Relaxed structures: MoSeS on PtS2

In the stack, the two sheets are strained by up to about 3% to share a cell.

The stack (Mo16Pt13S42Se16), relaxed in r2SCAN+rVV10:
87
Lattice="12.8372 0 0 6.4186 11.1174 0 0 0 23.0518" pbc="T T F"
S 7.409 0.285 7.018
S 3.95 1.142 7.018
S 13.332 1.994 7.018
S 9.875 2.85 7.018
S 6.419 3.707 7.017
S 2.961 4.56 7.018
S 12.343 5.416 7.018
S 8.886 6.273 7.017
S 5.432 7.126 7.017
S 14.812 7.981 7.018
S 11.355 8.836 7.018
S 7.898 9.692 7.018
S 17.282 10.548 7.018
Pt 0 0 8.247
Pt 9.383 0.856 8.247
Pt 5.926 1.711 8.246
Pt 2.468 2.565 8.249
Pt 11.85 3.42 8.248
Pt 8.394 4.277 8.246
Pt 4.937 5.131 8.246
Pt 14.319 5.984 8.247
Pt 10.861 6.841 8.246
Pt 7.405 7.697 8.247
Pt 16.788 8.551 8.246
Pt 13.332 9.408 8.245
Pt 9.873 10.263 8.246
S 1.975 0.573 9.476
S 11.359 1.424 9.477
S 7.904 2.283 9.474
S 4.446 3.137 9.476
S 13.822 3.988 9.475
S 10.364 4.846 9.475
S 6.911 5.701 9.477
S 16.294 6.552 9.473
S 12.834 7.41 9.467
S 9.376 8.271 9.471
S 5.926 9.121 9.476
S 15.311 9.974 9.468
S 11.853 10.837 9.468
S 3.518 2.021 12.823
S 6.724 2.022 12.825
S 9.935 2.024 12.822
S 13.148 2.023 12.82
S 5.124 4.804 12.82
S 8.333 4.8 12.82
S 11.547 4.803 12.825
S 14.756 4.805 12.824
S 6.73 7.58 12.821
S 9.942 7.576 12.829
S 13.15 7.583 12.836
S 16.358 7.587 12.827
S 8.333 10.356 12.823
S 11.54 10.356 12.834
S 14.747 10.364 12.832
S 17.959 10.362 12.822
Mo 0.31 0.17 14.355
Mo 3.518 0.169 14.359
Mo 6.726 0.17 14.361
Mo 9.938 0.171 14.358
Mo 1.915 2.95 14.356
Mo 5.122 2.95 14.357
Mo 8.332 2.949 14.357
Mo 11.543 2.949 14.356
Mo 3.52 5.73 14.358
Mo 6.729 5.728 14.356
Mo 9.939 5.726 14.358
Mo 13.149 5.728 14.36
Mo 5.125 8.509 14.357
Mo 8.334 8.506 14.358
Mo 11.543 8.506 14.363
Mo 14.753 8.51 14.362
Se 3.519 2.023 16.062
Se 6.728 2.023 16.063
Se 9.938 2.023 16.062
Se 13.147 2.023 16.061
Se 5.124 4.803 16.062
Se 8.333 4.802 16.062
Se 11.543 4.802 16.063
Se 14.752 4.802 16.063
Se 6.729 7.582 16.062
Se 9.938 7.581 16.064
Se 13.147 7.581 16.066
Se 16.358 7.582 16.063
Se 8.333 10.361 16.062
Se 11.542 10.361 16.065
Se 14.752 10.362 16.064
Se 17.961 10.361 16.062
